Relaxed surfaces of PaTaC2 (Pnma)

Miller indices refer to the conventional cell with roughly a = 5.8 Å, b = 3.4 Å, c = 11.2 Å. A slab's termination, or an adsorbate's site, needn't be the most stable one. Unless it was free, the lattice is the bulk crystal's, which may come from another functional.

A (102) slab (24 C, 12 Pa and 12 Ta atoms), relaxed in r2SCAN:
48
Lattice="3.3642 0 0 0 16.188 0 0 0 26.5436" pbc="T T F"
Pa 2.523 0.789 7.912
C 0.841 2.527 7.868
Pa 2.523 4.508 8.121
C 0.841 14.996 8.238
C 2.523 7.038 8.436
Ta 2.523 13.609 8.536
C 2.523 11.412 8.666
Ta 2.523 9.308 8.822
C 0.841 4.76 9.749
Ta 0.841 6.945 9.663
Ta 0.841 2.56 10.116
C 0.841 9.184 10.086
C 2.523 1.119 10.23
Pa 0.841 11.642 10.44
C 2.523 13.641 10.548
Pa 0.841 15.473 10.767
Pa 2.523 4.943 11.804
C 0.841 6.778 11.895
Pa 2.523 8.744 12.051
C 0.841 3.077 12.3
C 2.523 11.221 12.346
Ta 2.523 1.652 12.448
C 2.523 15.623 12.677
Ta 2.523 13.451 12.778
Ta 0.841 11.119 13.766
C 0.841 8.947 13.866
Ta 0.841 6.73 14.096
C 2.523 5.306 14.243
C 0.841 13.349 14.198
Pa 0.841 15.826 14.493
C 2.523 1.605 14.648
Pa 0.841 3.439 14.74
Pa 2.523 9.097 15.777
C 0.841 10.93 15.995
Pa 2.523 12.929 16.103
C 0.841 7.263 16.314
Ta 2.523 5.822 16.427
C 2.523 15.387 16.457
C 2.523 3.623 16.794
Ta 2.523 1.438 16.881
Ta 0.841 15.263 17.722
C 0.841 13.158 17.878
Ta 0.841 10.962 18.007
C 0.841 1.344 18.107
C 2.523 9.574 18.305
Pa 0.841 3.875 18.422
Pa 0.841 7.593 18.631
C 2.523 5.855 18.675

A (111) slab (32 C, 16 Pa and 16 Ta atoms), relaxed in r2SCAN:
64
Lattice="6.7262 0 0 1.6826 11.6122 0 0 0 28.6622" pbc="T T F"
C 5.222 10.101 8.134
Pa 3.365 10.942 8.869
Ta 6.647 11.258 9.058
C 7.964 9.535 9.153
Pa 5.887 8.32 9.535
Ta 2.451 7.887 9.738
C 3.362 0.604 10.126
C 6.594 0.794 10.071
C 4.09 6.432 10.1
C 7.592 6.486 10.174
C 3.767 9.354 10.58
Pa 5.875 4.818 10.677
Ta 2.576 5.179 10.882
C 3.79 3.469 11.034
Ta 5.025 1.61 11.306
Pa 1.729 1.985 11.354
Pa 1.675 10.298 11.658
Ta 5.066 10.696 11.712
C 6.264 8.862 11.979
C 6.354 2.988 12.346
Ta 7.562 7.201 12.293
Pa 4.217 7.598 12.436
C 5.007 0.094 12.912
C 2.49 5.732 12.917
C 5.908 5.86 12.922
C 3.393 11.534 12.901
C 2.07 8.64 13.449
Pa 4.219 4.016 13.482
Ta 0.843 4.417 13.559
C 2.118 2.694 13.829
Ta 3.359 0.876 14.133
Pa 6.726 1.292 14.216
Pa 6.727 9.589 14.447
Ta 3.367 10.006 14.529
C 4.608 8.187 14.834
Ta 5.883 6.464 15.104
C 4.656 2.241 15.213
Pa 2.507 6.866 15.18
C 0.819 5.021 15.74
C 4.236 5.15 15.745
C 1.719 10.788 15.75
C 5.015 10.959 15.761
Pa 2.509 3.284 16.226
C 7.099 7.893 16.316
Ta 5.891 3.68 16.37
C 0.462 2.02 16.684
Ta 1.66 0.185 16.95
Pa 5.052 0.583 17.004
Pa 4.998 8.897 17.308
Ta 1.701 9.271 17.356
C 2.936 7.412 17.628
Ta 4.15 5.703 17.781
Pa 7.578 6.064 17.986
C 2.959 1.527 18.082
C 5.861 4.395 18.488
C 3.364 10.277 18.536
C 2.637 4.449 18.563
C 6.858 10.088 18.591
Ta 4.275 2.995 18.924
Pa 0.839 2.561 19.127
C 5.488 1.346 19.509
Ta 1.762 11.236 19.604
Pa 5.044 11.552 19.793
C 1.504 0.781 20.528

A (112) slab (32 C, 16 Pa and 16 Ta atoms), relaxed in r2SCAN:
64
Lattice="6.7262 0 0 3.3653 12.6611 0 0 0 26.2528" pbc="T T F"
C 6.979 12.247 8.08
C 1.574 2.693 8.353
Pa 1.695 0.398 8.878
C 9.658 11.495 8.998
Pa 7.569 10.252 9.065
Ta 4.967 0.581 9.204
C 5.783 8.239 9.236
Ta 4.137 9.766 9.196
C 2.558 8.274 9.303
C 5.41 5.101 9.394
Pa 7.54 6.545 9.425
Ta 6.723 3.249 9.454
Pa 3.337 3.636 9.484
Ta 4.253 6.845 9.7
C 5.457 10.995 10.343
C 3.363 1.292 10.506
C 6.693 1.391 10.551
C 1.263 4.34 10.702
Ta 2.53 8.523 11.518
C 7.952 10.223 11.574
Pa 3.382 11.701 11.568
Pa 5.914 8.863 11.746
Ta 6.745 12.082 11.712
C 4.173 6.939 11.811
C 7.596 7.053 11.843
Ta 5.047 1.932 11.912
C 3.783 3.756 12.03
Pa 5.887 5.134 11.987
Pa 1.685 2.279 12.14
Ta 2.526 5.514 12.156
C 3.777 9.658 12.968
C 4.99 0.093 13.146
C 5.102 12.568 13.107
C 6.315 3.003 13.284
Ta 7.565 7.147 14.097
Pa 8.406 10.382 14.112
C 6.308 8.905 14.223
Pa 4.205 7.527 14.266
Ta 5.045 10.729 14.341
C 2.496 5.608 14.41
C 5.919 5.722 14.442
Ta 3.346 0.579 14.541
Pa 4.177 3.798 14.507
Pa 6.709 0.96 14.685
C 2.14 2.439 14.679
Ta 7.561 4.138 14.734
C 8.829 8.321 15.551
C 3.398 11.27 15.702
C 6.728 11.369 15.747
C 4.634 1.666 15.91
Ta 5.838 5.816 16.553
Pa 2.551 6.116 16.828
Pa 6.754 9.025 16.769
Ta 3.369 9.412 16.799
C 4.681 7.56 16.859
C 4.308 4.422 17.017
C 7.533 4.387 16.95
Ta 5.124 12.08 17.049
Ta 5.955 2.895 17.057
Pa 2.522 2.409 17.188
C 0.433 1.166 17.255
Pa 8.396 12.263 17.375
C 8.517 9.968 17.9
C 3.112 0.414 18.173

A (110) slab (32 C, 16 Pa and 16 Ta atoms), relaxed in r2SCAN:
64
Lattice="6.7262 0 0 0 11.2408 0 0 0 29.1262" pbc="T T F"
C 3.555 8.663 8.116
Pa 1.688 9.633 8.639
Ta 4.971 9.998 8.741
C 6.287 8.346 9.24
C 6.657 0.07 9.51
C 3.393 0.005 9.551
Pa 4.206 7.246 9.898
Ta 0.774 6.879 10.215
Pa 1.681 1.507 10.465
Ta 5.107 1.083 10.57
C 2.102 8.484 10.668
C 2.358 5.491 10.824
C 5.876 5.702 10.972
C 6.316 2.705 11.143
Pa 0.003 9.644 11.511
Ta 3.386 10.063 11.458
Pa 4.242 4.067 11.799
Ta 0.816 4.427 11.861
C 4.574 8.346 12.154
C 5.03 0.054 12.423
C 1.715 11.187 12.39
C 2.148 2.861 12.54
Ta 5.876 6.807 12.854
Pa 2.531 7.211 12.889
Ta 3.377 1.181 13.347
Pa 0.012 1.578 13.388
C 0.397 8.495 13.636
C 0.784 5.51 13.779
C 4.219 5.692 13.808
C 4.65 2.784 14.042
Ta 1.698 10.086 14.337
Pa 5.04 9.658 14.37
Pa 2.525 4.037 14.756
Ta 5.868 4.466 14.789
C 2.915 8.404 15.084
C 3.346 0.072 15.318
C 0.055 11.131 15.348
C 0.442 2.875 15.491
Pa 0.827 7.198 15.738
Ta 4.189 6.801 15.779
Pa 5.034 1.591 16.237
Ta 1.69 1.187 16.272
C 5.417 8.481 16.586
C 5.851 5.567 16.736
C 2.535 5.674 16.703
C 2.991 2.725 16.972
Pa 3.323 9.687 17.327
Ta 0.023 10.047 17.265
Pa 0.836 4.024 17.615
Ta 4.179 4.443 17.668
C 1.25 8.325 17.983
C 1.689 0.081 18.154
C 5.207 11.112 18.302
C 5.463 2.863 18.458
Ta 2.458 6.704 18.556
Pa 5.884 7.127 18.661
Ta 0.065 1.259 18.911
Pa 3.359 1.625 19.228
C 4.173 5.626 19.575
C 0.908 5.69 19.616
C 1.278 2.725 19.886
Ta 2.595 4.377 20.385
Pa 5.878 4.012 20.487
C 4.01 3.043 21.01

A (011) slab (32 C, 16 Pa and 16 Ta atoms), relaxed in r2SCAN:
64
Lattice="5.8244 0 0 0 11.7335 0 0 0 27.6878" pbc="T T F"
Pa 3.307 5.476 7.938
Pa 5.43 11.343 7.938
C 1.525 0.952 8.336
C 1.388 6.818 8.336
Ta 3.242 2.304 8.718
Ta 5.495 8.171 8.718
C 4.75 3.873 8.919
C 3.986 9.74 8.919
C 1.965 3.981 9.037
C 0.947 9.848 9.037
Ta 0.458 5.405 9.531
Ta 2.454 11.272 9.531
C 4.381 0.752 9.785
C 4.355 6.619 9.785
Pa 0.448 2.285 10.121
Pa 2.465 8.152 10.121
Pa 3.375 4.588 11.067
Pa 5.361 10.455 11.067
C 1.516 0.146 11.415
C 1.396 6.013 11.415
Ta 3.406 1.382 11.716
Ta 5.331 7.249 11.716
C 4.89 2.88 12.198
C 3.847 8.746 12.198
C 1.964 2.972 12.281
C 0.948 8.838 12.281
Ta 0.482 4.495 12.7
Ta 2.43 10.362 12.7
C 4.429 5.719 13.072
C 4.308 11.585 13.072
Pa 0.484 1.292 13.458
Pa 2.428 7.159 13.458
Pa 3.396 3.61 14.23
Pa 5.341 9.477 14.23
C 1.396 5.05 14.616
C 1.516 10.917 14.616
Ta 3.395 0.407 14.988
Ta 5.342 6.274 14.988
C 4.877 1.931 15.406
C 3.86 7.797 15.406
C 1.978 2.022 15.49
C 0.934 7.889 15.49
Ta 0.494 3.52 15.972
Ta 2.418 9.387 15.972
C 4.428 4.756 16.273
C 4.309 10.623 16.273
Pa 0.463 0.314 16.621
Pa 2.449 6.181 16.621
Pa 3.36 2.617 17.567
Pa 5.377 8.484 17.567
C 1.469 4.15 17.903
C 1.443 10.017 17.903
Ta 5.366 5.364 18.156
Ta 3.37 11.231 18.156
C 4.878 0.921 18.651
C 3.859 6.788 18.651
C 1.838 1.029 18.769
C 1.074 6.896 18.769
Ta 0.33 2.598 18.97
Ta 2.582 8.464 18.97
C 4.437 3.95 19.352
C 4.3 9.817 19.352
Pa 2.518 5.293 19.749
Pa 0.394 11.16 19.749

A (103) slab (32 C, 16 Pa and 16 Ta atoms), relaxed in r2SCAN:
64
Lattice="3.3642 0 0 0 20.7767 0 0 0 27.4674" pbc="T T F"
C 2.523 1.088 8.001
Ta 0.841 8.748 7.968
C 2.523 7.506 8.204
Ta 2.523 19.93 8.425
C 2.523 17.627 8.501
Pa 2.523 15.147 8.628
C 0.841 13.235 8.766
Pa 0.841 5.671 9.083
Pa 2.523 11.512 9.072
Pa 0.841 1.972 9.248
C 2.523 3.971 9.218
Ta 0.841 17.789 9.712
C 0.841 20.092 9.687
C 0.841 9.719 9.833
C 0.841 15.705 10.205
Ta 2.523 8.328 10.347
C 2.523 6.229 10.9
Ta 0.841 13.633 10.979
C 2.523 1.848 11.4
Ta 2.523 4.107 11.422
C 2.523 12.26 11.357
Pa 2.523 20.123 11.621
C 0.841 18.117 11.893
Pa 0.841 10.538 12.222
Pa 2.523 16.307 12.166
C 2.523 8.715 12.472
Pa 0.841 6.764 12.699
Ta 0.841 1.996 12.784
C 0.841 4.275 12.835
C 0.841 14.562 13.008
C 0.841 20.68 13.339
Ta 2.523 13.199 13.448
Ta 0.841 18.558 14.019
C 2.523 11.077 14.128
C 2.523 17.195 14.459
C 2.523 6.705 14.632
Ta 2.523 8.984 14.684
Pa 2.523 4.216 14.769
C 0.841 2.265 14.995
Pa 2.523 0.442 15.245
Pa 0.841 15.45 15.301
C 2.523 13.639 15.574
Pa 0.841 11.634 15.847
Ta 0.841 6.873 16.046
C 0.841 9.132 16.068
C 0.841 19.496 16.11
Ta 2.523 18.124 16.489
C 0.841 4.751 16.567
Ta 0.841 2.652 17.12
C 2.523 16.052 17.263
C 2.523 1.261 17.634
C 2.523 11.664 17.78
Ta 2.523 13.967 17.756
C 0.841 7.009 18.249
Pa 2.523 9.008 18.219
Pa 2.523 5.309 18.384
Pa 0.841 20.245 18.396
C 2.523 18.522 18.702
Pa 0.841 16.61 18.84
Ta 0.841 11.826 19.042
C 0.841 14.129 18.967
C 0.841 3.474 19.264
Ta 2.523 2.232 19.499
C 0.841 9.892 19.466

A (012) slab (32 C, 16 Pa and 16 Ta atoms), relaxed in r2SCAN:
64
Lattice="5.8244 0 0 0 13.1007 0 0 0 27.2831" pbc="T T F"
Pa 5.458 0.681 7.968
Ta 5.276 10.527 8.1
C 1.505 1.846 8.635
C 3.911 11.888 8.562
C 0.939 11.963 8.594
C 4.238 8.782 8.737
Pa 3.406 6.544 9.314
Ta 3.264 3.142 9.388
Pa 2.409 10.074 9.444
Ta 2.443 0.197 9.474
C 4.802 4.575 9.912
C 4.381 1.315 9.996
C 1.981 4.656 10.064
C 1.479 7.715 10.059
Ta 5.364 8.855 10.575
Pa 0.462 2.756 10.705
Ta 0.504 5.986 10.836
Pa 5.347 12.143 10.77
C 1.517 0.35 11.445
C 4.381 7.039 11.469
C 3.842 10.184 11.455
C 0.954 10.279 11.558
Ta 3.409 1.486 12.003
Pa 3.39 4.759 12.144
Pa 2.432 8.354 12.328
Ta 2.429 11.672 12.323
C 4.906 2.827 12.858
C 1.376 6.025 12.855
C 1.967 2.885 12.954
C 4.302 12.753 12.973
Ta 5.333 7.124 13.497
Pa 5.342 10.41 13.588
Pa 0.482 0.963 13.695
Ta 0.491 4.249 13.786
C 3.858 8.488 14.329
C 1.522 11.721 14.31
C 4.449 5.348 14.428
C 0.918 8.546 14.425
Pa 3.392 3.019 14.955
Ta 3.395 12.802 14.96
Pa 2.435 6.614 15.139
Ta 2.415 9.887 15.28
C 4.87 1.093 15.725
C 1.982 1.189 15.828
C 1.443 4.333 15.814
C 4.307 11.023 15.838
Ta 5.321 5.387 16.447
Pa 0.477 12.33 16.513
Pa 5.362 8.616 16.578
Ta 0.46 2.518 16.708
C 4.346 3.658 17.224
C 3.843 6.717 17.219
C 1.444 10.058 17.287
C 1.022 6.798 17.371
Pa 3.415 1.299 17.839
Ta 3.381 11.175 17.81
Ta 2.56 8.23 17.895
Pa 2.418 4.829 17.969
C 1.587 2.591 18.546
C 4.32 9.527 18.648
C 4.885 12.511 18.689
C 1.913 12.585 18.721
Ta 0.549 0.846 19.183
Pa 0.366 10.692 19.315

A (101) slab (32 C, 16 Pa and 16 Ta atoms), relaxed in r2SCAN:
64
Lattice="6.7284 0 0 0 12.6602 0 0 0 26.4333" pbc="T T F"
Pa 4.293 5.626 8.049
Pa 2.554 2.089 8.581
C 2.755 7.195 8.553
C 5.723 7.264 8.552
Pa 0.854 8.734 9.241
Pa 4.203 8.86 9.293
C 2.596 4.195 9.429
C 2.51 10.758 9.414
C 5.886 10.865 9.351
C 5.789 4.376 9.514
Ta 0.874 12.062 9.776
Ta 4.168 12.072 9.81
C 0.953 1.585 9.994
C 4.107 1.574 10.071
Ta 2.546 6.208 10.524
Ta 0.781 3.752 10.619
Ta 5.874 6.281 10.556
Ta 4.252 3.692 10.738
C 2.513 8.333 11.124
C 5.908 8.387 11.102
Ta 5.894 10.485 11.649
Ta 2.516 10.448 11.69
C 0.836 5.682 11.815
C 4.206 5.691 11.886
C 0.854 11.899 11.904
C 4.189 11.885 11.945
Pa 5.894 1.199 12.009
Pa 2.519 1.172 12.091
C 0.829 2.881 12.689
C 4.22 2.854 12.755
Pa 0.856 7.934 12.919
Pa 4.201 7.952 12.935
Pa 2.509 4.726 13.514
Pa 5.891 4.708 13.498
C 2.535 9.779 13.744
C 5.873 9.806 13.679
Pa 0.845 11.488 14.343
Pa 4.199 11.461 14.424
C 2.51 0.761 14.53
C 5.903 0.776 14.488
C 5.887 6.969 14.548
C 2.528 6.978 14.618
Ta 0.848 2.212 14.743
Ta 4.198 2.175 14.785
C 0.851 4.328 15.309
C 4.184 4.274 15.331
Ta 5.84 8.968 15.696
Ta 2.584 8.908 15.815
Ta 4.219 6.38 15.878
Ta 0.818 6.452 15.909
C 2.411 11.075 16.44
C 5.986 11.086 16.363
Ta 5.925 0.588 16.623
Ta 2.491 0.599 16.657
C 4.304 8.284 16.919
C 0.854 1.903 17.019
C 0.768 8.465 17.004
C 4.206 1.796 17.083
Pa 5.89 3.8 17.14
Pa 2.51 3.926 17.192
C 4.369 5.396 17.881
C 0.609 5.465 17.881
Pa 0.81 10.571 17.853
Pa 5.8 7.034 18.384
